Relaxed structures: Fd-3m LaPt2(110) on Fm-3m TaN(100)

2 cells of LaPt2(110) on 9 of TaN(100), with [1-12] along [011]; the film is strained by +3.4% and −2.6% in the plane and +0.1% along its normal. The learned potential PET-MAD placed the film on the substrate, for up to three pairs of terminations. DFT then relaxed up to 6 Å on each side of the interface, with the rest of the substrate held and the rest of the film rigid, and the same atoms of each slab alone.

The interface (20 La, 54 N, 40 Pt and 54 Ta atoms), relaxed in r2SCAN+rVV10:
168
Lattice="-9.3095 0 0 -3.1032 -9.3095 0 0 0 40.32" pbc="T T F"
N -9.587 -6.307 7.167
N -6.484 -6.307 7.167
N -3.381 -6.307 7.167
N -9.587 -3.204 7.167
N -6.484 -3.204 7.167
N -3.381 -3.204 7.167
N -6.484 -0.101 7.167
N -3.381 -0.101 7.167
N -0.277 -0.101 7.167
Ta -11.14 -7.862 7.528
Ta -8.037 -7.862 7.528
Ta -4.934 -7.862 7.528
Ta -8.037 -4.759 7.528
Ta -4.934 -4.759 7.528
Ta -1.831 -4.759 7.528
Ta -8.037 -1.655 7.528
Ta -4.934 -1.655 7.528
Ta -1.831 -1.655 7.528
Ta -9.547 -6.285 9.454
Ta -6.444 -6.285 9.454
Ta -3.341 -6.285 9.454
Ta -9.547 -3.182 9.454
Ta -6.444 -3.182 9.454
Ta -3.341 -3.182 9.454
Ta -6.444 -0.079 9.454
Ta -3.341 -0.079 9.454
Ta -0.238 -0.079 9.454
N -11.098 -7.833 9.705
N -7.995 -7.833 9.705
N -4.892 -7.833 9.705
N -7.995 -4.73 9.705
N -4.892 -4.73 9.705
N -1.789 -4.73 9.705
N -7.995 -1.627 9.705
N -4.892 -1.627 9.705
N -1.789 -1.627 9.705
N -9.61 -6.299 11.708
N -6.507 -6.299 11.708
N -3.404 -6.299 11.708
N -9.61 -3.196 11.708
N -6.507 -3.196 11.708
N -3.404 -3.196 11.708
N -6.507 -0.093 11.708
N -3.404 -0.093 11.708
N -0.301 -0.093 11.708
Ta -11.154 -7.848 11.919
Ta -8.05 -7.848 11.919
Ta -4.947 -7.848 11.919
Ta -8.05 -4.745 11.919
Ta -4.947 -4.745 11.919
Ta -1.844 -4.745 11.919
Ta -8.05 -1.641 11.919
Ta -4.947 -1.641 11.919
Ta -1.844 -1.641 11.919
Ta -9.345 -9.161 13.893
Ta -3.162 -9.164 13.917
Ta -6.263 -9.146 13.904
Ta -9.345 -6.078 13.897
Ta -6.231 -6.107 13.895
Ta -3.135 -6.097 13.892
Ta -9.305 -3.028 13.906
Ta -6.244 -3.029 13.918
Ta -3.139 -3.016 13.907
N -1.584 -4.551 14.141
N -7.794 -1.433 14.08
N -4.705 -1.422 14.075
N -1.588 -1.444 14.06
N -10.898 -7.617 14.153
N -7.814 -7.622 14.199
N -4.697 -7.626 14.228
N -7.787 -4.575 14.216
N -4.686 -4.572 14.152
N -6.324 -6.131 16.118
N -3.233 -3.242 16.083
N -9.383 -2.937 16.147
N -6.364 -2.948 16.142
N -9.243 -9.287 16.154
N -3.353 -9.264 16.176
N -6.31 -9.203 16.213
N -9.46 -6.153 16.19
Ta -4.62 -1.595 16.239
Ta -1.805 -1.574 16.211
Ta -7.883 -1.317 16.223
N -3.149 -6.111 16.294
Ta -10.952 -7.818 16.351
Ta -7.868 -4.592 16.442
Ta -4.871 -4.612 16.37
Ta -1.582 -4.511 16.372
Ta -7.852 -7.634 16.459
Ta -4.756 -7.644 16.469
Ta -9.508 -9.137 18.288
Ta -6.191 -3.121 18.285
Ta -3.144 -2.909 18.305
N -1.563 -1.463 18.277
N -4.842 -1.431 18.348
Ta -6.282 -9.208 18.433
Ta -3.204 -9.223 18.361
Ta -3.258 -6.231 18.444
Ta -9.257 -3.067 18.36
N -7.731 -1.485 18.368
Ta -9.293 -5.996 18.525
N -1.663 -4.511 18.545
N -10.961 -7.616 18.581
Ta -6.272 -6.229 18.556
N -4.629 -4.569 18.559
N -4.71 -7.811 18.808
N -7.886 -7.718 18.803
N -7.696 -4.567 18.828
Pt -3.794 -1.505 20.687
Pt -8.647 -1.431 20.652
Pt -10.088 -6.164 20.931
Pt -5.528 -6.147 20.974
La -7.932 -7.938 21.433
La -7.675 -4.344 21.497
La -1.707 -3.392 21.485
La -4.598 -9 21.735
Pt -6.227 -1.488 21.984
Pt -10.923 -8.502 22.169
Pt -3.146 -6.161 22.17
Pt -4.645 -3.777 22.173
Pt -8.578 -1.6 23.361
Pt -3.9 -1.375 23.388
Pt -10.128 -6.18 23.548
Pt -5.437 -6.069 23.573
La -9.257 -9.04 24.671
La -3.067 -4.329 24.745
La -6.303 -3.208 24.685
Pt -6.219 -8.445 24.805
La -3.156 -7.902 24.791
Pt -7.781 -6.128 24.83
Pt -9.341 -3.815 24.807
Pt -1.572 -1.468 24.76
Pt -10.105 -6.13 26.166
Pt -5.454 -6.135 26.168
Pt -8.557 -1.48 26.168
Pt -3.899 -1.476 26.166
La -4.668 -9.075 27.548
Pt -10.885 -8.459 27.548
La -7.789 -7.845 27.547
Pt -3.124 -6.133 27.544
La -7.771 -4.42 27.548
Pt -4.678 -3.804 27.548
La -1.583 -3.19 27.547
Pt -6.227 -1.478 27.544
Pt -5.47 -6.161 28.924
Pt -10.085 -6.108 28.924
Pt -8.573 -1.506 28.924
Pt -3.879 -1.453 28.924
La -9.271 -9.073 30.192
La -3.18 -7.856 30.191
La -3.065 -4.418 30.192
La -6.283 -3.201 30.191
Pt -7.779 -6.142 30.32
Pt -1.573 -1.487 30.32
Pt -6.218 -8.463 30.373
Pt -9.322 -3.808 30.373
Pt -5.695 -6.31 32.014
Pt -9.874 -5.963 31.997
Pt -8.799 -1.655 32.014
Pt -3.667 -1.308 31.997
Pt -10.889 -8.461 32.606
Pt -4.683 -3.806 32.606
Pt -3.128 -6.131 32.658
Pt -6.231 -1.476 32.658
La -4.512 -8.956 33.134
La -7.96 -7.95 33.133
La -7.615 -4.301 33.134
La -1.754 -3.295 33.133

The slab of Fm-3m TaN(100) alone (54 N and 54 Ta atoms), relaxed in r2SCAN+rVV10:
108
Lattice="-9.3095 0 0 -3.1032 -9.3095 0 0 0 25.6" pbc="T T F"
N -9.587 -6.307 7.025
N -6.484 -6.307 7.025
N -3.381 -6.307 7.025
N -9.587 -3.204 7.025
N -6.484 -3.204 7.025
N -3.381 -3.204 7.025
N -6.484 -0.101 7.025
N -3.381 -0.101 7.025
N -0.277 -0.101 7.025
Ta -11.14 -7.862 7.386
Ta -8.037 -7.862 7.386
Ta -4.934 -7.862 7.386
Ta -8.037 -4.759 7.386
Ta -4.934 -4.759 7.386
Ta -1.831 -4.759 7.386
Ta -8.037 -1.655 7.386
Ta -4.934 -1.655 7.386
Ta -1.831 -1.655 7.386
Ta -9.547 -6.285 9.312
Ta -6.444 -6.285 9.312
Ta -3.341 -6.285 9.312
Ta -9.547 -3.182 9.312
Ta -6.444 -3.182 9.312
Ta -3.341 -3.182 9.312
Ta -6.444 -0.079 9.312
Ta -3.341 -0.079 9.312
Ta -0.238 -0.079 9.312
N -11.098 -7.833 9.563
N -7.995 -7.833 9.563
N -4.892 -7.833 9.563
N -7.995 -4.73 9.563
N -4.892 -4.73 9.563
N -1.789 -4.73 9.563
N -7.995 -1.627 9.563
N -4.892 -1.627 9.563
N -1.789 -1.627 9.563
N -9.61 -6.299 11.566
N -6.507 -6.299 11.566
N -3.404 -6.299 11.566
N -9.61 -3.196 11.566
N -6.507 -3.196 11.566
N -3.404 -3.196 11.566
N -6.507 -0.093 11.566
N -3.404 -0.093 11.566
N -0.301 -0.093 11.566
Ta -11.154 -7.848 11.777
Ta -8.05 -7.848 11.777
Ta -4.947 -7.848 11.777
Ta -8.05 -4.745 11.777
Ta -4.947 -4.745 11.777
Ta -1.844 -4.745 11.777
Ta -8.05 -1.641 11.777
Ta -4.947 -1.641 11.777
Ta -1.844 -1.641 11.777
Ta -9.302 -9.207 13.745
Ta -6.192 -9.204 13.746
Ta -3.105 -9.196 13.746
Ta -9.309 -6.093 13.746
Ta -6.204 -6.099 13.745
Ta -3.085 -6.104 13.746
Ta -9.294 -3.004 13.747
Ta -6.199 -2.995 13.746
Ta -3.104 -2.992 13.745
N -10.852 -7.658 14.021
N -7.759 -7.656 14.016
N -4.654 -7.649 14.02
N -7.75 -4.552 14.023
N -4.652 -4.556 14.016
N -1.554 -4.546 14.02
N -1.544 -1.453 14.018
N -7.761 -1.446 14.016
N -4.651 -1.445 14.02
N -9.398 -9.285 16.004
N -6.286 -9.27 16.008
N -3.192 -9.277 16.009
N -9.396 -6.164 16.013
N -6.295 -6.184 16.009
N -3.181 -6.173 16.009
N -9.392 -3.075 16.008
N -6.286 -3.064 16.01
N -3.2 -3.07 16.008
Ta -10.938 -7.725 16.227
Ta -7.851 -7.724 16.222
Ta -4.734 -7.715 16.227
Ta -7.83 -4.618 16.23
Ta -4.743 -4.626 16.222
Ta -1.642 -4.607 16.225
Ta -7.849 -1.514 16.223
Ta -4.734 -1.507 16.226
Ta -1.638 -1.521 16.223
Ta -9.287 -9.189 18.143
Ta -6.186 -9.192 18.143
Ta -3.085 -9.184 18.144
Ta -9.295 -6.082 18.146
Ta -6.19 -6.083 18.146
Ta -3.084 -6.093 18.144
Ta -9.284 -2.991 18.144
Ta -6.191 -2.98 18.143
Ta -3.08 -2.985 18.144
N -10.854 -7.647 18.54
N -7.752 -7.647 18.53
N -4.652 -7.646 18.537
N -7.751 -4.545 18.545
N -4.648 -4.544 18.53
N -1.548 -4.545 18.538
N -7.755 -1.439 18.531
N -4.649 -1.442 18.535
N -1.541 -1.443 18.531

The strained slab of Fd-3m LaPt2(110) alone (20 La and 40 Pt atoms), relaxed in r2SCAN+rVV10:
60
Lattice="-9.3095 0 0 -3.1032 -9.3095 0 0 0 25.92" pbc="T T F"
La -8.345 -8.597 6.593
La -2.139 -3.942 6.596
Pt -10.226 -6.505 6.961
Pt -4.02 -1.85 6.961
Pt -6.025 -6.972 7.125
Pt -9.128 -2.317 7.125
La -7.996 -4.892 7.997
La -1.79 -0.237 7.997
Pt -3.365 -6.449 8.246
Pt -6.468 -1.794 8.246
Pt -11.091 -8.742 8.324
Pt -4.885 -4.087 8.324
Pt -10.317 -6.313 9.608
Pt -4.11 -1.659 9.608
Pt -5.606 -6.352 9.66
Pt -8.708 -1.698 9.66
La -9.334 -9.118 10.657
La -3.129 -4.464 10.659
La -3.303 -8.049 10.919
La -6.407 -3.393 10.919
Pt -6.353 -8.634 11.009
Pt -7.942 -6.3 10.971
Pt -9.457 -3.979 11.009
Pt -1.736 -1.646 10.971
Pt -10.274 -6.298 12.312
Pt -5.622 -6.303 12.313
Pt -8.726 -1.648 12.313
Pt -4.068 -1.643 12.312
La -4.837 -9.243 13.694
Pt -11.054 -8.626 13.694
La -7.958 -8.012 13.693
Pt -3.293 -6.301 13.69
La -7.94 -4.588 13.694
Pt -4.848 -3.971 13.694
La -1.752 -3.358 13.693
Pt -6.396 -1.646 13.69
Pt -10.254 -6.276 15.07
Pt -5.639 -6.329 15.07
Pt -8.742 -1.674 15.07
Pt -4.048 -1.621 15.07
La -9.44 -9.241 16.338
La -3.349 -8.024 16.337
La -3.234 -4.586 16.338
La -6.452 -3.369 16.337
Pt -6.387 -8.631 16.519
Pt -7.948 -6.309 16.466
Pt -9.49 -3.976 16.519
Pt -1.742 -1.655 16.466
Pt -10.043 -6.13 18.143
Pt -3.836 -1.476 18.143
Pt -5.864 -6.478 18.159
Pt -8.967 -1.823 18.159
Pt -11.058 -8.628 18.752
Pt -3.297 -6.299 18.804
Pt -4.852 -3.974 18.752
Pt -6.4 -1.644 18.804
La -4.681 -9.123 19.28
La -8.129 -8.118 19.279
La -7.784 -4.469 19.28
La -1.922 -3.463 19.279

The interface (20 La, 54 N, 40 Pt and 54 Ta atoms), relaxed in r2SCAN+rVV10:
168
Lattice="-9.3095 0 0 -3.1032 -9.3095 0 0 0 40.32" pbc="T T F"
N -9.587 -6.307 6.901
N -6.484 -6.307 6.901
N -3.381 -6.307 6.901
N -9.587 -3.204 6.901
N -6.484 -3.204 6.901
N -3.381 -3.204 6.901
N -6.484 -0.101 6.901
N -3.381 -0.101 6.901
N -0.277 -0.101 6.901
Ta -11.14 -7.862 7.262
Ta -8.037 -7.862 7.262
Ta -4.934 -7.862 7.262
Ta -8.037 -4.759 7.262
Ta -4.934 -4.759 7.262
Ta -1.831 -4.759 7.262
Ta -8.037 -1.655 7.262
Ta -4.934 -1.655 7.262
Ta -1.831 -1.655 7.262
Ta -9.547 -6.285 9.188
Ta -6.444 -6.285 9.188
Ta -3.341 -6.285 9.188
Ta -9.547 -3.182 9.188
Ta -6.444 -3.182 9.188
Ta -3.341 -3.182 9.188
Ta -6.444 -0.079 9.188
Ta -3.341 -0.079 9.188
Ta -0.238 -0.079 9.188
N -11.098 -7.833 9.439
N -7.995 -7.833 9.439
N -4.892 -7.833 9.439
N -7.995 -4.73 9.439
N -4.892 -4.73 9.439
N -1.789 -4.73 9.439
N -7.995 -1.627 9.439
N -4.892 -1.627 9.439
N -1.789 -1.627 9.439
N -9.61 -6.299 11.442
N -6.507 -6.299 11.442
N -3.404 -6.299 11.442
N -9.61 -3.196 11.442
N -6.507 -3.196 11.442
N -3.404 -3.196 11.442
N -6.507 -0.093 11.442
N -3.404 -0.093 11.442
N -0.301 -0.093 11.442
Ta -11.154 -7.848 11.653
Ta -8.05 -7.848 11.653
Ta -4.947 -7.848 11.653
Ta -8.05 -4.745 11.653
Ta -4.947 -4.745 11.653
Ta -1.844 -4.745 11.653
Ta -8.05 -1.641 11.653
Ta -4.947 -1.641 11.653
Ta -1.844 -1.641 11.653
Ta -9.388 -9.247 13.649
Ta -6.23 -9.153 13.632
Ta -3.156 -9.12 13.629
Ta -6.208 -6.154 13.626
Ta -3.136 -6.101 13.617
Ta -9.356 -6.034 13.62
Ta -6.205 -2.945 13.627
Ta -9.34 -3.151 13.659
Ta -3.203 -2.982 13.662
N -7.688 -4.583 13.842
N -7.889 -1.463 13.824
N -1.569 -1.469 13.758
N -10.894 -7.626 13.927
N -7.848 -7.646 13.855
N -4.718 -4.568 13.921
N -1.664 -4.545 13.895
N -4.674 -1.384 13.936
N -4.673 -7.627 13.965
N -9.339 -6.072 15.843
N -9.593 -3.089 15.841
N -6.262 -9.112 15.904
N -3.161 -3.141 15.928
N -6.257 -2.97 15.907
Ta -1.724 -1.484 15.859
N -6.361 -0.014 15.922
N -3.153 -9.252 15.993
N -6.345 -6.149 15.966
N -3.2 -6.123 15.963
Ta -7.887 -4.451 15.985
Ta -7.929 -1.612 16.006
Ta -10.876 -7.671 16.126
Ta -7.969 -7.715 16.05
Ta -1.667 -4.74 16.148
Ta -4.681 -1.486 16.106
Ta -4.652 -7.67 16.189
Ta -4.83 -4.569 16.17
N -1.528 -1.457 17.945
Ta -9.409 -6.243 18.038
Ta -9.218 -2.929 17.991
Ta -3.337 -0.074 18.046
Ta -6.253 -3.076 18.146
Ta -3.256 -2.903 18.096
Ta -6.24 -0.107 18.097
Ta -6.151 -6.074 18.198
N -7.796 -4.595 18.155
N -7.823 -1.429 18.159
Ta -3.29 -8.996 18.271
N -7.798 -7.747 18.253
Ta -3.352 -6.202 18.26
N -1.627 -4.532 18.25
N -10.898 -7.718 18.39
N -4.948 -7.736 18.405
N -4.653 -4.51 18.482
N -4.821 -1.55 18.622
Pt -1.883 -1.217 20.047
Pt -8.181 -5.432 20.182
La -10.664 -4.115 20.877
La -7.044 -8.113 20.953
La -10.471 -7.584 20.995
Pt -3.963 -7.957 21.119
Pt -5.552 -5.636 21.119
Pt -8.716 -1.102 21.105
Pt -7.118 -3.24 21.226
La -4.443 -2.399 21.19
Pt -3.318 -5.576 22.51
Pt -6.436 -0.747 22.494
Pt -1.763 -0.909 22.598
Pt -7.877 -5.543 22.722
La -8.857 -2.684 23.802
La -11.844 -8.549 23.894
La -5.618 -7.296 23.921
Pt -10.284 -5.584 23.901
Pt -2.59 -3.25 23.907
Pt -4.089 -0.873 23.918
Pt -8.723 -7.88 23.969
La -5.658 -3.827 23.974
Pt -3.297 -5.604 25.27
Pt -6.428 -0.952 25.267
Pt -1.764 -0.933 25.314
Pt -7.991 -5.58 25.366
La -7.18 -8.513 26.667
Pt -4.088 -7.896 26.667
La -10.301 -7.283 26.666
Pt -5.637 -5.571 26.663
La -10.283 -3.858 26.667
Pt -7.191 -3.241 26.667
La -4.095 -2.628 26.666
Pt -8.74 -0.916 26.663
Pt -7.963 -5.568 28.047
Pt -3.311 -5.572 28.049
Pt -6.414 -0.918 28.049
Pt -1.756 -0.914 28.047
La -11.716 -8.489 29.4
La -5.661 -7.31 29.371
Pt -10.306 -5.628 29.437
La -5.51 -3.834 29.4
La -8.764 -2.655 29.371
Pt -4.1 -0.973 29.437
Pt -8.695 -7.922 29.461
Pt -2.489 -3.267 29.461
Pt -7.963 -5.574 30.714
Pt -1.757 -0.919 30.714
Pt -3.029 -5.359 31.184
Pt -6.133 -0.704 31.184
Pt -4.069 -7.835 31.827
Pt -7.172 -3.18 31.827
Pt -5.579 -5.533 31.935
Pt -8.682 -0.878 31.935
La -6.962 -8.406 32.494
La -10.485 -7.442 32.499
La -10.065 -3.751 32.494
La -4.278 -2.788 32.499
Pt -8.199 -5.874 33.293
Pt -1.992 -1.219 33.293

The strained slab of Fd-3m LaPt2(110) alone (20 La and 40 Pt atoms), relaxed in r2SCAN+rVV10:
60
Lattice="-9.3095 0 0 -3.1032 -9.3095 0 0 0 26.88" pbc="T T F"
Pt -8.581 -6.134 6.827
Pt -2.376 -1.481 6.826
La -10.774 -7.631 7.724
La -4.573 -2.979 7.712
La -7.308 -8.647 7.754
La -10.413 -3.989 7.752
Pt -5.933 -5.822 8.153
Pt -9.035 -1.167 8.154
Pt -4.371 -8.097 8.279
Pt -7.475 -3.444 8.277
Pt -3.434 -5.598 8.992
Pt -6.535 -0.948 8.993
Pt -8.253 -5.81 9.422
Pt -2.046 -1.154 9.422
Pt -10.622 -5.826 10.632
Pt -4.415 -1.17 10.633
La -12.09 -8.722 10.726
Pt -9.035 -8.133 10.661
La -5.975 -7.531 10.744
La -5.881 -4.065 10.725
Pt -2.827 -3.477 10.661
La -9.078 -2.878 10.743
Pt -3.652 -5.826 11.986
Pt -6.755 -1.173 11.986
Pt -8.334 -5.814 12.095
Pt -2.127 -1.16 12.095
La -7.514 -8.745 13.424
Pt -4.421 -8.128 13.424
La -10.635 -7.515 13.423
Pt -5.97 -5.803 13.42
La -10.617 -4.09 13.424
Pt -7.524 -3.474 13.424
La -4.429 -2.86 13.423
Pt -9.073 -1.148 13.42
Pt -8.296 -5.8 14.804
Pt -3.645 -5.804 14.806
Pt -6.748 -1.15 14.806
Pt -2.09 -1.146 14.804
La -5.995 -7.542 16.128
La -9.098 -2.887 16.128
La -12.05 -8.72 16.157
Pt -9.028 -8.154 16.218
Pt -10.64 -5.86 16.194
La -5.844 -4.066 16.157
Pt -2.822 -3.499 16.218
Pt -4.434 -1.205 16.194
Pt -8.297 -5.806 17.471
Pt -2.091 -1.151 17.471
Pt -3.363 -5.591 17.942
Pt -6.466 -0.936 17.942
Pt -4.402 -8.067 18.584
Pt -7.505 -3.412 18.584
Pt -5.913 -5.765 18.692
Pt -9.016 -1.11 18.692
La -7.296 -8.638 19.252
La -10.818 -7.675 19.256
La -10.399 -3.983 19.252
La -4.612 -3.02 19.256
Pt -8.532 -6.106 20.05
Pt -2.326 -1.451 20.05

The interface (20 La, 54 N, 40 Pt and 54 Ta atoms), relaxed in r2SCAN+rVV10:
168
Lattice="-9.3095 0 0 -3.1032 -9.3095 0 0 0 40.32" pbc="T T F"
N -9.587 -6.307 7.139
N -6.484 -6.307 7.139
N -3.381 -6.307 7.139
N -9.587 -3.204 7.139
N -6.484 -3.204 7.139
N -3.381 -3.204 7.139
N -6.484 -0.101 7.139
N -3.381 -0.101 7.139
N -0.277 -0.101 7.139
Ta -11.14 -7.862 7.5
Ta -8.037 -7.862 7.5
Ta -4.934 -7.862 7.5
Ta -8.037 -4.759 7.5
Ta -4.934 -4.759 7.5
Ta -1.831 -4.759 7.5
Ta -8.037 -1.655 7.5
Ta -4.934 -1.655 7.5
Ta -1.831 -1.655 7.5
Ta -9.547 -6.285 9.425
Ta -6.444 -6.285 9.425
Ta -3.341 -6.285 9.425
Ta -9.547 -3.182 9.425
Ta -6.444 -3.182 9.425
Ta -3.341 -3.182 9.425
Ta -6.444 -0.079 9.425
Ta -3.341 -0.079 9.425
Ta -0.238 -0.079 9.425
N -11.098 -7.833 9.676
N -7.995 -7.833 9.676
N -4.892 -7.833 9.676
N -7.995 -4.73 9.676
N -4.892 -4.73 9.676
N -1.789 -4.73 9.676
N -7.995 -1.627 9.676
N -4.892 -1.627 9.676
N -1.789 -1.627 9.676
N -9.61 -6.299 11.68
N -6.507 -6.299 11.68
N -3.404 -6.299 11.68
N -9.61 -3.196 11.68
N -6.507 -3.196 11.68
N -3.404 -3.196 11.68
N -6.507 -0.093 11.68
N -3.404 -0.093 11.68
N -0.301 -0.093 11.68
Ta -11.154 -7.848 11.891
Ta -8.05 -7.848 11.891
Ta -4.947 -7.848 11.891
Ta -8.05 -4.745 11.891
Ta -4.947 -4.745 11.891
Ta -1.844 -4.745 11.891
Ta -8.05 -1.641 11.891
Ta -4.947 -1.641 11.891
Ta -1.844 -1.641 11.891
Ta -6.247 -6.204 13.847
Ta -3.182 -9.217 13.86
Ta -3.263 -6.312 13.896
Ta -9.457 -6.122 13.931
Ta -9.449 -3.278 13.931
Ta -6.292 -3.055 13.865
Ta -3.266 -3.011 13.886
Ta -3.25 -0.096 13.938
Ta -6.397 -0.046 13.866
N -7.903 -7.767 14.018
N -7.747 -4.654 14.043
N -1.555 -1.564 13.979
N -1.83 -4.662 14.133
N -4.747 -4.631 14.145
N -7.964 -1.602 14.109
N -4.827 -7.832 14.176
N -10.929 -7.717 14.164
N -4.836 -1.509 14.2
N -9.42 -9.267 16.127
N -3.275 -6.263 16.138
N -6.258 -6.158 16.107
N -6.482 -3.17 16.132
N -3.358 -3.053 16.127
Ta -1.77 -1.622 16.087
N -0.213 -0.094 16.128
Ta -7.912 -7.632 16.185
N -9.665 -6.299 16.169
Ta -8.01 -4.828 16.181
N -9.425 -3.101 16.206
N -3.353 -0.058 16.218
Ta -11.071 -7.919 16.402
Ta -4.878 -7.842 16.4
Ta -4.82 -4.601 16.396
Ta -1.771 -4.603 16.353
Ta -4.961 -1.606 16.447
Ta -7.894 -1.515 16.386
N -1.718 -1.569 18.236
N -8.014 -7.827 18.33
Ta -6.481 -6.385 18.307
Ta -3.319 -6.179 18.269
Ta -9.429 -6.066 18.337
N -7.854 -4.646 18.299
Ta -6.354 -3.188 18.334
Ta -6.336 -0.035 18.335
Ta -3.471 -9.223 18.358
Ta -3.094 -3.195 18.354
Ta -6.318 -9.245 18.534
Ta -9.56 -3.254 18.476
N -8.032 -1.582 18.503
N -11.009 -7.743 18.576
N -4.726 -1.604 18.584
N -4.826 -7.633 18.719
N -1.766 -4.804 18.662
N -4.861 -4.711 18.68
Pt -1.737 -1.784 20.902
La -10.997 -7.091 21.01
Pt -9.502 -4.122 20.994
La -4.746 -2.104 21.036
La -8.021 -1.369 21
Pt -6.373 -8.727 21.071
Pt -7.939 -6.438 21.052
La -4.94 -5.752 21.054
Pt -8.79 -8.797 22.219
Pt -7.119 -4.014 22.208
Pt -4.007 -8.778 22.252
Pt -2.531 -4.103 22.269
Pt -11.05 -8.763 23.704
Pt -3.295 -6.42 23.686
La -9.495 -5.851 23.74
Pt -4.839 -4.064 23.691
La -9.531 -2.416 23.705
Pt -6.397 -1.764 23.739
La -3.257 -1.126 23.743
La -6.386 -6.983 23.776
Pt -8.703 -8.731 25.022
Pt -4.066 -8.742 25.042
Pt -7.181 -4.107 25.023
Pt -2.525 -4.107 25.057
Pt -6.393 -8.749 26.413
La -11.04 -7.036 26.416
Pt -7.948 -6.419 26.416
La -4.852 -5.806 26.416
Pt -9.496 -4.094 26.413
La -4.834 -2.381 26.416
Pt -1.741 -1.765 26.416
La -7.955 -1.151 26.416
Pt -4.068 -8.75 27.798
Pt -8.72 -8.746 27.796
Pt -7.171 -4.095 27.798
Pt -2.513 -4.091 27.796
Pt -11.049 -8.749 29.149
Pt -4.842 -4.095 29.149
La -6.319 -6.982 29.221
Pt -3.289 -6.422 29.166
La -9.576 -5.855 29.218
La -9.422 -2.327 29.221
Pt -6.392 -1.767 29.166
La -3.37 -1.2 29.218
Pt -8.74 -8.767 30.48
Pt -4.048 -8.738 30.477
Pt -7.151 -4.083 30.477
Pt -2.534 -4.112 30.48
Pt -7.956 -6.419 31.748
Pt -1.749 -1.764 31.748
Pt -6.398 -8.742 31.822
Pt -9.501 -4.088 31.822
La -10.864 -6.881 32.537
La -4.657 -2.226 32.537
La -5.058 -5.943 32.556
La -8.161 -1.288 32.556
Pt -8.905 -8.906 33.079
Pt -3.906 -8.569 33.075
Pt -2.698 -4.251 33.079
Pt -7.009 -3.915 33.075

The strained slab of Fd-3m LaPt2(110) alone (20 La and 40 Pt atoms), relaxed in r2SCAN+rVV10:
60
Lattice="-9.3095 0 0 -3.1032 -9.3095 0 0 0 25.6" pbc="T T F"
La -10.948 -6.865 6.789
La -5.088 -5.835 6.789
La -4.741 -2.209 6.787
La -8.191 -1.182 6.788
Pt -6.463 -8.674 7.115
Pt -9.567 -4.019 7.115
Pt -8.021 -6.351 7.201
Pt -1.814 -1.696 7.2
Pt -8.964 -8.827 7.921
Pt -3.961 -8.537 7.922
Pt -2.758 -4.171 7.921
Pt -7.064 -3.881 7.921
Pt -11.117 -8.683 9.505
Pt -3.357 -6.354 9.48
Pt -4.911 -4.029 9.505
Pt -6.46 -1.7 9.48
La -6.436 -6.984 9.631
La -9.589 -5.727 9.63
La -9.539 -2.327 9.63
La -3.384 -1.075 9.63
Pt -8.8 -8.685 10.871
Pt -4.123 -8.677 10.872
Pt -7.226 -4.022 10.873
Pt -2.594 -4.03 10.871
Pt -6.46 -8.682 12.259
La -11.107 -6.969 12.263
Pt -8.015 -6.353 12.262
La -4.919 -5.739 12.262
Pt -9.563 -4.027 12.259
La -4.901 -2.315 12.263
Pt -1.808 -1.698 12.262
La -8.022 -1.085 12.262
Pt -8.787 -8.68 13.643
Pt -4.135 -8.684 13.645
Pt -7.238 -4.029 13.645
Pt -2.58 -4.025 13.643
Pt -11.116 -8.683 14.996
Pt -3.356 -6.355 15.013
Pt -4.91 -4.028 14.996
Pt -6.459 -1.7 15.013
La -6.386 -6.916 15.068
La -9.643 -5.789 15.065
La -9.489 -2.261 15.068
La -3.437 -1.134 15.065
Pt -8.807 -8.7 16.327
Pt -4.115 -8.672 16.323
Pt -7.218 -4.017 16.323
Pt -2.601 -4.045 16.327
Pt -8.023 -6.353 17.595
Pt -1.816 -1.698 17.595
Pt -6.465 -8.676 17.668
Pt -9.568 -4.021 17.668
La -10.931 -6.815 18.384
La -5.125 -5.876 18.402
La -4.724 -2.16 18.384
La -8.228 -1.221 18.402
Pt -8.972 -8.84 18.925
Pt -3.973 -8.503 18.922
Pt -2.765 -4.185 18.925
Pt -7.076 -3.848 18.922
